Relaxed structures from a DFT study of interstitial H in amorphous In-Ga-Zn oxide (In:Ga:Zn = 1:4:1)

They can include metastable forms and reference structures, such as a clean host or a free molecule. Learned potentials proposed many of the starting structures, and made any amorphous part.

A periodic cell (Ga48HIn12O102Zn12, charge -1), relaxed in r2SCAN:
175
Lattice="12.821 0 0 0 12.821 0 0 0 12.821" pbc="T T T"
O 6.036 4.952 0.13
O 10.856 1.567 0.174
O 11.827 11.288 0.244
Ga 4.471 1.329 0.288
O 6.296 1.87 0.522
In 3.681 11.202 0.453
Ga 12.673 1.553 0.6
O 8.765 3.812 0.569
O 1.419 4.873 0.608
O 0.261 7.788 0.551
O 10.412 8.917 0.604
In 4.503 6.302 0.744
O 2.781 7.424 0.754
Ga 6.926 3.572 0.945
O 10.661 6.2 0.895
Zn 7.632 7.401 0.92
O 3.63 2.928 1.164
O 1.665 10.371 1.175
Ga 7.43 0.556 1.376
O 7.589 9.296 1.375
O 0.651 0.172 1.523
O 3.742 0.189 1.591
Ga 11.548 7.726 1.623
Ga 9.5 5.074 1.769
O 5.873 7.436 1.848
Ga 1.523 8.61 1.8
Zn 10.075 2.23 1.913
Ga 9.289 9.692 1.855
Ga 0.06 11.185 1.86
O 12.696 2.902 1.955
O 4.504 10.241 2.127
Ga 0.526 4.652 2.216
O 8.331 1.717 2.465
O 8.274 6.242 2.471
Ga 5.994 9.203 2.481
O 12.444 9.24 2.51
Zn 2.279 0.815 2.56
O 6.562 12.407 2.634
O 6.617 3.835 2.748
O 9.425 11.293 2.745
O 12.518 6.234 2.813
O 10.336 3.945 2.905
O 4.204 5.516 2.865
Zn 3.5 3.66 3.003
Zn 6.246 5.711 3.04
O 11.019 1.047 3.129
O 10.041 8.507 3.194
Zn 5.203 0.661 3.624
Ga 12.492 2.007 3.577
O 1.647 4.18 3.559
O 1.935 8.073 3.56
O 12.154 11.431 3.664
Ga 7.792 11.571 3.736
O 3.659 1.909 3.949
Ga 7.562 2.658 3.851
Ga 3.848 10.485 3.886
O 6.965 9.935 3.967
O 1.137 1.035 4.124
Ga 11.331 9.646 4.08
O 2.036 10.933 4.116
O 4.626 8.726 4.191
Ga 10.508 12.441 4.161
In 3.502 6.899 4.311
In 8.713 7.164 4.32
Ga 12.183 6.688 4.542
O 6.616 6.631 4.681
O 4.547 11.993 4.656
O 6.45 1.635 4.832
Ga 10.333 4.165 4.759
O 10.452 6.074 4.797
O 8.78 12.625 4.871
O 12.01 3.102 5.003
Ga 0.718 12.223 5.002
O 8.587 3.566 5.063
O 12.237 8.39 5.168
In 1.298 9.34 5.233
Zn 1.123 4.265 5.389
Ga 2.928 1.516 5.605
O 10.475 10.443 5.557
O 11.679 0.222 5.689
In 6.233 8.927 5.691
O 2.627 5.72 5.831
O 8.282 8.344 5.922
O 0.031 5.923 6.177
Ga 6.145 5.861 6.3
O 1.926 0.144 6.371
Zn 5.756 2.483 6.404
O 2.319 3.088 6.439
O 5.106 4.337 6.359
O 0.372 10.929 6.35
Ga 11.504 1.941 6.535
O 4.346 10.149 6.471
Ga 4.839 11.976 6.494
O 2.333 8.262 6.641
O 10.454 4.263 6.689
O 5.042 7.306 6.729
O 4.407 1.033 6.778
O 6.665 11.866 6.827
In 8.284 0.357 6.875
O 9.736 1.856 6.952
O 7.728 5.356 6.99
Ga 11.371 11.499 6.988
Ga 8.737 3.503 7.059
In 9.816 8.998 7.107
Ga 3.455 4.495 7.163
Ga 11.29 5.739 7.285
Ga 1.46 6.758 7.273
Ga 3.952 8.643 7.474
O 7.277 2.339 7.645
H 6.319 9.195 7.594
O 12.678 2.576 7.758
O 9.719 11.976 7.825
O 10.047 6.961 7.891
Ga 1.304 12.297 7.969
O 11.349 9.954 8.206
Zn 1.775 2.48 8.311
O 12.341 12.644 8.262
O 2.502 5.66 8.366
Ga 8.573 5.936 8.507
O 0.377 7.768 8.493
O 8.513 9.653 8.613
In 6.468 10.7 8.643
O 3.69 3.302 8.715
Zn 4.335 0.98 8.789
O 12.142 5.252 8.816
O 4.59 11.809 8.756
O 1.569 10.691 8.865
O 8.781 4.134 8.974
Ga 0.123 9.518 8.972
O 2.272 0.715 9.171
Ga 12.164 3.518 9.33
O 3.92 8.84 9.274
Ga 7.278 2.988 9.474
Ga 9.303 11.228 9.525
O 7.65 6.909 9.745
O 7.626 12.094 9.661
Ga 11.588 0.489 9.787
O 5.695 1.817 9.907
O 1.107 3.45 9.948
O 11.084 2.224 10.002
Ga 2.082 5.007 10.041
Zn 12.352 6.767 9.984
In 3.286 10.825 10.049
O 6.16 4.384 10.204
Ga 8.139 8.655 10.172
Ga 4.553 3.321 10.384
O 6.499 9.45 10.447
O 10.389 12.244 10.618
Ga 4.945 8.581 10.839
O 8.107 2.108 10.874
O 1.218 6.379 10.896
O 12.583 9.854 10.857
O 0.11 0.243 11.04
O 10.944 7.517 11.009
O 9.362 9.812 10.981
Ga 1.899 0.967 11.056
In 6.884 0.386 11.231
O 3.368 4.567 11.348
O 10.783 4.666 11.255
Ga 6.691 5.831 11.276
O 3.54 1.971 11.507
In 9.831 2.913 11.58
O 5.266 6.997 11.623
Ga 10.971 9.257 11.685
O 3.903 9.782 11.747
O 2.234 11.925 11.651
Ga 0.383 11.374 11.781
Ga 10.09 6.176 11.932
O 8.253 6.506 12.181
O 5.132 12.569 12.208
O 1.183 2.175 12.352
Ga 2.49 3.456 12.644
Zn 10.218 12.459 12.555
Ga 1.408 6.573 12.665
O 8.316 12.662 12.803

A periodic cell (Ga48HIn12O102Zn12, charge -1), relaxed in HSE06:
175
Lattice="12.821 0 0 0 12.821 0 0 0 12.821" pbc="T T T"
O 6.02 4.973 0.147
O 10.865 1.583 0.184
Ga 4.471 1.318 0.288
O 11.853 11.332 0.255
O 6.28 1.893 0.543
In 3.68 11.197 0.458
Ga 12.679 1.568 0.616
O 8.749 3.821 0.573
O 1.413 4.858 0.611
O 0.269 7.768 0.559
O 10.437 8.942 0.588
In 4.521 6.345 0.754
O 2.78 7.409 0.763
O 10.628 6.222 0.901
Zn 7.647 7.393 0.929
Ga 6.915 3.593 0.953
O 3.592 2.895 1.172
O 1.681 10.371 1.206
Ga 7.42 0.578 1.37
O 7.619 9.301 1.356
O 0.662 0.2 1.547
O 3.74 0.172 1.579
Ga 11.547 7.731 1.613
Ga 9.492 5.072 1.772
Ga 1.504 8.612 1.802
Ga 9.315 9.691 1.847
Zn 10.073 2.222 1.932
O 5.885 7.465 1.857
Ga 0.082 11.208 1.856
O 12.707 2.897 1.983
O 4.513 10.227 2.127
Ga 0.529 4.649 2.224
Ga 6.031 9.239 2.438
O 8.32 1.731 2.465
O 8.277 6.244 2.486
O 12.441 9.239 2.493
Zn 2.295 0.847 2.56
O 6.58 12.412 2.627
O 6.621 3.859 2.754
O 12.508 6.221 2.814
O 9.432 11.274 2.758
O 10.331 3.946 2.903
O 4.214 5.532 2.858
Zn 3.503 3.667 2.994
O 11.013 1.026 3.137
Zn 6.247 5.733 3.059
O 10.055 8.501 3.179
Zn 5.205 0.656 3.626
Ga 12.486 1.976 3.589
O 1.666 4.22 3.562
O 1.911 8.067 3.558
O 12.174 11.425 3.658
Ga 7.797 11.565 3.726
Ga 7.556 2.674 3.848
Ga 3.857 10.461 3.887
O 3.642 1.901 3.95
O 6.938 9.941 3.955
O 1.136 1.026 4.14
Ga 11.346 9.645 4.065
O 2.055 10.914 4.146
O 4.581 8.71 4.237
Ga 10.512 12.417 4.174
In 3.464 6.892 4.274
In 8.728 7.161 4.32
Ga 12.179 6.691 4.535
O 4.568 11.971 4.64
O 6.624 6.644 4.705
O 6.43 1.663 4.815
Ga 10.333 4.159 4.756
O 10.454 6.069 4.791
O 8.777 12.606 4.873
O 12 3.088 4.998
Ga 0.731 12.21 5.004
O 8.592 3.558 5.062
O 12.25 8.393 5.148
In 1.305 9.333 5.244
Zn 1.14 4.283 5.389
O 10.49 10.448 5.54
Ga 2.912 1.516 5.608
O 11.676 0.215 5.688
In 6.232 8.893 5.669
O 2.642 5.744 5.834
O 8.3 8.379 5.877
O 0.034 5.934 6.176
Ga 6.14 5.865 6.318
O 0.376 10.923 6.345
O 1.92 0.143 6.381
Zn 5.759 2.477 6.412
O 2.321 3.096 6.439
O 5.105 4.343 6.377
Ga 11.503 1.935 6.526
O 4.37 10.17 6.503
Ga 4.857 11.986 6.464
O 10.451 4.267 6.68
O 2.337 8.278 6.661
O 4.396 1.024 6.774
O 5.09 7.325 6.795
In 8.309 0.357 6.869
O 9.738 1.86 6.946
O 6.661 11.929 6.862
O 7.726 5.355 6.99
Ga 11.378 11.493 6.982
Ga 8.738 3.506 7.057
In 9.806 9.008 7.093
Ga 3.454 4.501 7.168
Ga 11.287 5.739 7.277
Ga 1.466 6.771 7.278
Ga 3.966 8.656 7.479
O 7.284 2.344 7.646
H 6.358 9.233 7.559
O 12.668 2.561 7.757
O 9.725 11.977 7.826
O 10.037 6.964 7.856
Ga 1.3 12.302 7.978
O 11.353 9.94 8.176
Zn 1.773 2.482 8.316
O 12.337 12.637 8.258
O 2.486 5.654 8.361
Ga 8.577 5.936 8.496
O 0.38 7.765 8.504
O 8.514 9.661 8.591
In 6.454 10.719 8.633
O 3.68 3.317 8.722
Zn 4.336 0.95 8.796
O 12.097 5.24 8.821
O 4.589 11.797 8.816
O 1.553 10.697 8.878
O 8.774 4.138 8.964
Ga 0.115 9.516 8.964
O 2.268 0.716 9.172
Ga 12.155 3.506 9.319
O 3.901 8.836 9.281
Ga 7.279 2.991 9.473
Ga 9.294 11.226 9.522
O 7.667 6.902 9.743
O 7.622 12.073 9.682
Ga 11.578 0.488 9.775
O 5.693 1.818 9.902
O 1.093 3.459 9.935
O 11.077 2.219 10.005
Ga 2.088 4.995 10.038
Zn 12.369 6.744 9.992
Ga 8.122 8.656 10.131
In 3.268 10.807 10.056
O 6.16 4.374 10.225
Ga 4.55 3.309 10.381
O 6.487 9.44 10.407
O 10.392 12.233 10.612
Ga 4.94 8.585 10.831
O 12.557 9.851 10.849
O 8.106 2.106 10.87
O 1.231 6.36 10.907
O 0.112 0.237 11.008
O 10.942 7.485 11.008
O 9.355 9.787 10.95
Ga 1.898 0.95 11.058
In 6.888 0.384 11.227
O 3.361 4.537 11.343
O 10.762 4.648 11.286
Ga 6.68 5.831 11.282
O 3.538 1.949 11.512
In 9.824 2.901 11.586
O 5.267 7.009 11.624
Ga 10.952 9.224 11.651
O 2.216 11.907 11.651
O 3.917 9.793 11.75
Ga 0.357 11.378 11.754
Ga 10.072 6.162 11.937
O 8.24 6.494 12.181
O 5.162 12.572 12.227
O 1.172 2.168 12.339
Zn 10.224 12.479 12.547
Ga 2.482 3.441 12.642
Ga 1.415 6.555 12.675
O 8.318 12.692 12.804

A periodic cell (Ga48HIn12O102Zn12, charge -1), relaxed in r2SCAN:
175
Lattice="12.821 0 0 0 12.821 0 0 0 12.821" pbc="T T T"
O 10.89 1.551 0.211
O 6.061 4.896 0.162
O 11.905 11.34 0.272
Ga 4.497 1.275 0.368
O 0.318 7.783 0.541
O 10.46 8.91 0.548
In 3.68 11.177 0.504
Ga 12.71 1.575 0.587
O 6.307 1.853 0.58
O 8.823 3.754 0.598
O 1.462 4.866 0.643
In 4.575 6.317 0.773
O 2.826 7.397 0.833
O 10.718 6.168 0.865
Zn 7.737 7.358 0.876
Ga 6.984 3.544 0.976
O 7.719 9.3 1.21
O 3.456 2.761 1.296
O 1.738 10.392 1.287
Ga 7.463 0.505 1.386
O 0.742 0.229 1.496
Ga 11.593 7.714 1.59
O 3.872 0.127 1.758
Ga 9.572 5.046 1.764
Ga 1.52 8.62 1.815
Ga 9.389 9.699 1.826
Zn 10.082 2.188 1.939
O 5.978 7.455 1.867
Ga 0.134 11.261 1.863
O 12.765 2.906 1.987
O 4.556 10.105 2.128
Ga 0.568 4.663 2.252
Ga 6.178 9.27 2.285
Zn 2.333 1.002 2.467
O 8.342 1.665 2.485
O 8.348 6.228 2.462
O 12.464 9.24 2.474
O 6.6 12.292 2.59
O 6.673 3.83 2.776
O 12.541 6.251 2.813
O 9.463 11.27 2.769
O 10.388 3.92 2.916
O 4.284 5.502 2.859
Zn 6.332 5.712 3.038
Zn 3.529 3.677 3.071
O 11.001 0.997 3.172
O 10.107 8.507 3.169
Zn 5.15 0.557 3.557
Ga 12.468 1.98 3.581
O 1.712 4.338 3.632
O 1.924 8.098 3.578
O 12.255 11.443 3.672
Ga 7.801 11.494 3.734
Ga 3.896 10.408 3.844
Ga 7.575 2.605 3.864
O 7.04 9.793 3.875
O 1.162 1.062 4.044
O 3.672 1.925 3.998
Ga 11.435 9.648 4.064
In 3.455 6.864 4.226
O 2.166 10.987 4.227
Ga 10.501 12.373 4.226
In 8.801 7.173 4.295
O 4.458 8.726 4.521
Ga 12.251 6.721 4.551
O 6.666 6.615 4.7
O 4.853 11.757 4.653
O 6.417 1.558 4.767
Ga 10.366 4.159 4.77
O 10.519 6.079 4.789
O 8.73 12.526 4.931
O 12.039 3.084 5.021
Ga 0.727 12.303 5.021
O 8.631 3.496 5.057
O 12.347 8.427 5.175
In 1.42 9.371 5.305
Zn 1.07 4.318 5.441
O 10.563 10.478 5.525
Ga 2.806 1.637 5.598
In 6.304 8.733 5.621
O 11.66 0.204 5.701
O 2.712 5.859 5.899
O 8.35 8.364 5.881
O 0.09 5.969 6.199
Zn 5.777 2.434 6.341
O 5.107 4.283 6.322
Ga 6.237 5.726 6.29
O 1.569 0.557 6.428
O 0.493 10.979 6.397
Ga 4.85 12.089 6.43
O 2.298 3.22 6.492
Ga 11.534 1.913 6.57
O 4.317 1.118 6.726
O 10.478 4.286 6.683
O 2.538 8.418 6.79
In 8.297 0.345 6.929
O 9.756 1.831 6.982
O 7.839 5.283 6.954
O 5.39 7.175 7.001
Ga 11.443 11.502 7.03
Ga 8.782 3.485 7.065
In 9.79 9.069 7.14
O 5.282 9.835 7.121
Ga 3.493 4.532 7.205
O 3.224 11.512 7.185
O 6.492 12.198 7.199
Ga 11.325 5.765 7.288
Ga 1.592 6.858 7.298
H 3.232 10.557 7.292
O 7.279 2.369 7.629
Ga 4.21 8.379 7.69
O 12.585 2.658 7.819
O 9.72 11.906 7.824
O 10.05 6.988 7.866
Ga 1.455 12.212 7.907
O 11.393 9.93 8.192
Zn 1.634 2.454 8.285
O 12.418 12.623 8.263
O 2.576 5.704 8.404
Ga 8.624 5.909 8.495
O 0.437 7.804 8.471
O 8.265 9.679 8.479
Zn 4.229 1.29 8.69
O 3.721 3.339 8.774
O 12.105 5.285 8.849
In 6.172 10.845 8.871
O 8.815 4.115 9.002
Ga 0.181 9.546 9.015
O 1.56 10.754 9.111
O 2.335 0.767 9.183
O 3.807 8.574 9.421
Ga 7.285 2.983 9.46
Ga 12.099 3.572 9.454
Ga 9.249 11.206 9.522
O 7.666 6.846 9.735
Ga 11.626 0.438 9.772
O 7.617 12.067 9.766
O 5.681 1.787 9.89
O 1.099 3.489 9.931
O 11.084 2.16 10.027
Zn 12.468 6.798 9.969
Ga 8.043 8.632 10.022
Ga 2.132 4.993 10.054
In 3.518 10.955 10.084
O 6.177 4.361 10.227
Ga 4.586 3.32 10.466
O 6.434 9.363 10.455
O 10.408 12.187 10.604
O 9.372 9.699 10.792
O 8.073 2.124 10.898
O 1.288 6.374 10.92
Ga 4.868 8.528 10.929
O 12.553 9.817 10.887
O 0.14 0.224 11.032
O 10.996 7.429 10.987
Ga 1.933 0.94 11.065
In 6.876 0.409 11.279
O 10.886 4.541 11.258
Ga 6.74 5.791 11.291
O 3.392 4.551 11.406
O 3.592 1.968 11.601
In 9.839 2.828 11.6
Ga 10.941 9.175 11.6
O 5.354 6.975 11.709
Ga 0.418 11.352 11.74
O 2.267 11.95 11.739
O 3.864 9.737 11.844
Ga 10.173 6.073 11.891
O 8.331 6.364 12.182
O 1.167 2.207 12.286
O 5.173 12.539 12.306
Zn 10.287 12.443 12.543
Ga 2.495 3.428 12.678
Ga 1.479 6.562 12.689
O 8.378 12.685 12.8

A periodic cell (Ga48HIn12O102Zn12, charge -1), relaxed in HSE06:
175
Lattice="12.821 0 0 0 12.821 0 0 0 12.821" pbc="T T T"
O 10.89 1.566 0.208
O 6.045 4.922 0.185
O 11.918 11.357 0.273
Ga 4.498 1.268 0.359
O 10.473 8.932 0.545
In 3.683 11.175 0.504
Ga 12.709 1.586 0.585
O 6.294 1.872 0.595
O 8.801 3.772 0.598
O 1.461 4.854 0.649
O 0.327 7.763 0.552
In 4.585 6.353 0.79
O 2.825 7.387 0.823
O 10.69 6.192 0.882
Zn 7.736 7.365 0.896
Ga 6.97 3.562 0.984
O 7.729 9.306 1.231
O 3.444 2.753 1.294
O 1.742 10.39 1.297
Ga 7.455 0.527 1.384
O 0.742 0.245 1.495
Ga 11.595 7.72 1.584
O 3.862 0.122 1.733
Ga 9.555 5.049 1.766
Ga 1.514 8.619 1.819
Ga 9.401 9.697 1.832
Zn 10.086 2.187 1.95
O 5.977 7.475 1.88
Ga 0.148 11.277 1.856
O 12.748 2.904 1.991
O 4.566 10.12 2.134
Ga 0.564 4.655 2.254
Ga 6.185 9.287 2.294
Zn 2.339 1.016 2.462
O 8.337 1.683 2.481
O 8.345 6.237 2.478
O 12.466 9.226 2.47
O 6.614 12.31 2.596
O 6.67 3.845 2.782
O 12.543 6.235 2.823
O 9.469 11.26 2.781
O 10.37 3.925 2.914
O 4.281 5.528 2.876
Zn 3.532 3.687 3.059
Zn 6.33 5.727 3.054
O 11.002 0.981 3.171
O 10.113 8.508 3.172
Zn 5.156 0.562 3.565
Ga 12.467 1.966 3.58
O 1.708 4.312 3.621
O 1.942 8.104 3.575
O 12.268 11.432 3.662
Ga 7.808 11.498 3.731
Ga 7.573 2.619 3.86
O 7.023 9.814 3.887
Ga 3.906 10.409 3.851
O 1.156 1.05 4.044
O 3.663 1.921 3.994
Ga 11.447 9.646 4.058
In 3.459 6.882 4.239
O 2.178 10.973 4.242
Ga 10.506 12.36 4.229
In 8.81 7.177 4.298
Ga 12.24 6.721 4.55
O 4.466 8.729 4.53
O 6.683 6.622 4.716
O 4.845 11.767 4.66
O 6.413 1.582 4.761
Ga 10.358 4.154 4.765
O 10.514 6.077 4.791
O 8.736 12.515 4.936
O 12.01 3.068 5.008
Ga 0.736 12.295 5.018
O 8.626 3.5 5.058
O 12.366 8.426 5.157
In 1.428 9.367 5.306
Zn 1.123 4.362 5.436
O 10.578 10.475 5.52
Ga 2.812 1.637 5.597
In 6.31 8.737 5.628
O 11.662 0.193 5.698
O 2.705 5.858 5.893
O 8.359 8.384 5.862
O 0.084 5.974 6.201
Zn 5.788 2.446 6.348
O 5.107 4.297 6.335
Ga 6.239 5.735 6.298
O 1.586 0.547 6.423
O 0.504 10.977 6.389
Ga 4.858 12.116 6.429
Ga 11.514 1.912 6.539
O 2.304 3.217 6.494
O 4.322 1.133 6.729
O 10.471 4.28 6.677
O 2.537 8.407 6.786
In 8.307 0.33 6.923
O 9.743 1.826 6.966
O 7.828 5.278 6.968
O 5.386 7.182 6.994
Ga 11.449 11.495 7.027
Ga 8.776 3.481 7.066
In 9.791 9.065 7.135
O 5.295 9.828 7.13
Ga 3.496 4.525 7.216
O 3.245 11.521 7.186
O 6.496 12.206 7.206
Ga 11.318 5.754 7.282
Ga 1.589 6.86 7.309
H 3.276 10.571 7.294
O 7.282 2.368 7.639
Ga 4.212 8.385 7.691
O 12.571 2.62 7.801
O 10.044 6.981 7.845
O 9.728 11.91 7.828
Ga 1.458 12.197 7.898
O 11.404 9.913 8.163
Zn 1.624 2.427 8.263
O 12.424 12.598 8.268
O 2.567 5.692 8.398
Ga 8.627 5.903 8.497
O 0.441 7.793 8.492
O 8.286 9.68 8.467
Zn 4.227 1.292 8.7
O 3.733 3.343 8.779
O 12.068 5.264 8.852
In 6.139 10.867 8.881
O 8.811 4.111 8.996
Ga 0.177 9.538 9.013
O 1.567 10.735 9.095
O 2.336 0.758 9.183
Ga 12.105 3.542 9.413
O 3.805 8.563 9.42
Ga 7.289 2.982 9.468
Ga 9.239 11.203 9.518
O 7.684 6.845 9.738
Ga 11.623 0.435 9.763
O 7.605 12.044 9.779
O 5.685 1.791 9.9
O 1.096 3.478 9.895
O 11.09 2.159 10.035
Ga 2.131 4.972 10.047
Zn 12.462 6.766 9.979
Ga 8.038 8.635 9.998
In 3.501 10.942 10.087
O 6.187 4.353 10.259
O 6.427 9.355 10.416
Ga 4.591 3.316 10.469
O 10.403 12.188 10.594
O 9.369 9.69 10.779
O 8.085 2.114 10.892
O 1.281 6.336 10.928
Ga 4.869 8.532 10.919
O 12.539 9.823 10.878
O 0.142 0.22 11.017
O 10.996 7.421 10.999
Ga 1.931 0.932 11.062
In 6.888 0.405 11.277
O 10.846 4.551 11.288
Ga 6.731 5.798 11.306
O 3.382 4.525 11.396
O 3.589 1.954 11.603
In 9.837 2.835 11.599
Ga 10.931 9.168 11.589
O 5.35 6.987 11.714
Ga 0.406 11.355 11.73
O 2.258 11.938 11.73
O 3.882 9.749 11.842
Ga 10.15 6.083 11.908
O 8.313 6.38 12.19
O 1.163 2.205 12.275
O 5.195 12.544 12.308
Zn 10.285 12.462 12.531
Ga 2.491 3.418 12.677
Ga 1.482 6.545 12.692
O 8.371 12.7 12.806

A periodic cell (Ga48HIn12O102Zn12, charge -1), relaxed in r2SCAN:
175
Lattice="12.821 0 0 0 12.821 0 0 0 12.821" pbc="T T T"
O 8.445 12.66 0.009
O 10.859 1.564 0.142
O 6.078 4.981 0.226
O 11.84 11.243 0.227
Ga 4.46 1.232 0.34
Ga 12.676 1.59 0.539
O 0.276 7.738 0.498
In 3.552 11.124 0.48
O 6.212 1.868 0.596
O 8.747 3.742 0.581
O 1.46 4.867 0.633
O 10.402 8.817 0.607
In 4.527 6.329 0.742
O 2.788 7.416 0.805
O 10.678 6.13 0.903
Zn 7.662 7.345 0.914
Ga 6.907 3.54 0.997
O 7.666 9.305 1.197
Ga 7.368 0.538 1.294
O 3.371 2.707 1.336
O 1.649 10.345 1.252
O 0.677 0.189 1.392
Ga 11.591 7.634 1.603
O 3.763 0.079 1.66
Ga 9.5 5.019 1.761
Ga 1.468 8.577 1.805
Ga 0.083 11.257 1.819
Zn 9.999 2.2 1.859
O 12.724 2.925 1.914
O 5.9 7.481 1.884
Ga 9.335 9.652 1.851
O 4.5 10.137 2.14
Ga 0.577 4.647 2.233
Ga 6.12 9.295 2.266
Zn 2.306 1.006 2.409
O 8.277 1.655 2.462
O 8.271 6.195 2.471
O 12.416 9.149 2.483
O 6.534 12.37 2.595
O 9.437 11.283 2.683
O 6.588 3.793 2.808
O 4.226 5.503 2.842
O 12.561 6.232 2.81
O 10.339 3.896 2.892
O 11.003 1.024 3.032
Zn 6.255 5.686 3.049
Zn 3.515 3.645 3.092
O 10.006 8.528 3.244
Ga 12.45 2.019 3.515
O 1.675 4.237 3.623
O 1.911 8.108 3.567
O 12.171 11.399 3.611
Ga 7.791 11.527 3.647
Zn 5.235 0.585 3.787
O 6.988 9.853 3.843
O 1.112 1.048 3.922
Ga 7.569 2.617 3.878
Ga 3.878 10.498 3.858
O 3.749 1.909 4.074
Ga 11.395 9.612 4.062
Ga 10.505 12.426 4.064
In 3.473 6.912 4.216
O 2.11 11.024 4.178
In 8.733 7.11 4.311
Ga 12.254 6.715 4.54
O 4.39 8.815 4.583
Ga 10.365 4.167 4.743
O 10.511 6.088 4.735
O 6.571 6.633 4.696
O 4.775 11.786 4.815
O 8.783 12.501 4.843
O 6.557 1.555 4.951
O 12.023 3.095 4.971
O 8.608 3.581 5.033
Ga 0.745 12.33 4.95
O 12.34 8.416 5.184
In 1.404 9.409 5.28
Zn 1.112 4.291 5.452
O 11.659 0.228 5.582
In 6.274 8.796 5.593
O 10.568 10.399 5.586
Ga 2.956 1.627 5.716
O 2.686 5.872 5.835
O 8.28 8.342 5.869
O 0.08 5.965 6.187
O 1.64 0.507 6.328
Ga 6.186 5.818 6.346
O 5.116 4.33 6.45
O 0.436 11.004 6.363
Ga 11.576 1.923 6.523
Zn 5.745 2.438 6.505
O 2.367 3.23 6.525
In 8.267 0.462 6.745
O 10.476 4.334 6.659
Ga 4.754 11.899 6.664
O 2.462 8.451 6.769
O 4.351 1.092 6.882
O 9.789 1.882 6.871
O 7.824 5.374 6.941
Ga 11.4 11.603 6.923
Ga 8.795 3.54 7.048
O 5.305 7.305 6.978
In 9.805 9.002 7.024
Ga 3.462 4.652 7.222
O 5.413 9.969 7.158
Ga 11.328 5.793 7.283
Ga 1.515 6.917 7.255
O 6.526 12.288 7.253
O 7.353 2.409 7.62
Ga 4.146 8.633 7.575
O 3.23 11.373 7.591
O 12.673 2.701 7.72
O 9.682 12.017 7.748
O 10.052 7.027 7.835
Ga 1.498 12.166 7.818
O 12.38 12.704 8.168
Zn 1.734 2.477 8.326
O 11.203 10.047 8.341
O 2.49 5.845 8.358
O 0.276 7.826 8.421
Ga 8.621 5.941 8.494
O 8.397 9.706 8.501
Zn 4.339 0.823 8.909
O 3.552 3.691 8.945
O 12.024 5.292 8.863
In 6.543 11.002 8.915
O 8.812 4.158 8.994
Ga 0.019 9.511 9.051
O 2.287 0.781 9.192
O 1.255 10.822 9.18
Ga 9.726 10.941 9.312
Ga 12.152 3.559 9.351
O 3.842 8.737 9.355
Ga 7.263 2.996 9.459
Ga 11.6 0.487 9.702
O 5.648 1.97 9.738
O 7.69 6.898 9.734
O 4.839 11.953 9.772
O 11.077 2.209 9.938
O 1.082 3.511 9.94
In 3.191 10.735 9.916
Ga 2.272 4.925 9.985
Zn 12.524 6.727 10.013
Ga 8.1 8.649 10.064
O 6.234 4.399 10.299
O 6.488 9.432 10.408
Ga 4.607 3.329 10.461
O 10.251 12.29 10.518
O 8.151 2.038 10.795
O 9.451 9.696 10.82
In 7.728 12.803 10.829
O 1.387 6.342 10.866
Ga 4.915 8.603 10.885
O 12.504 9.769 10.925
O 0.034 0.224 11.032
Ga 1.888 0.925 11.042
O 11.028 7.398 11.008
O 10.884 4.568 11.319
Ga 6.747 5.836 11.317
H 5.07 12.302 11.401
In 9.842 2.872 11.537
O 3.443 4.535 11.51
O 3.592 1.895 11.592
O 5.362 7.045 11.685
Ga 10.964 9.103 11.714
Ga 0.37 11.346 11.691
O 2.192 11.912 11.677
O 3.816 9.749 11.761
Ga 10.152 6.084 11.922
O 8.323 6.439 12.191
O 1.155 2.198 12.253
O 5.171 12.4 12.384
Ga 1.474 6.54 12.641
Zn 10.356 12.438 12.583
Ga 2.483 3.409 12.687
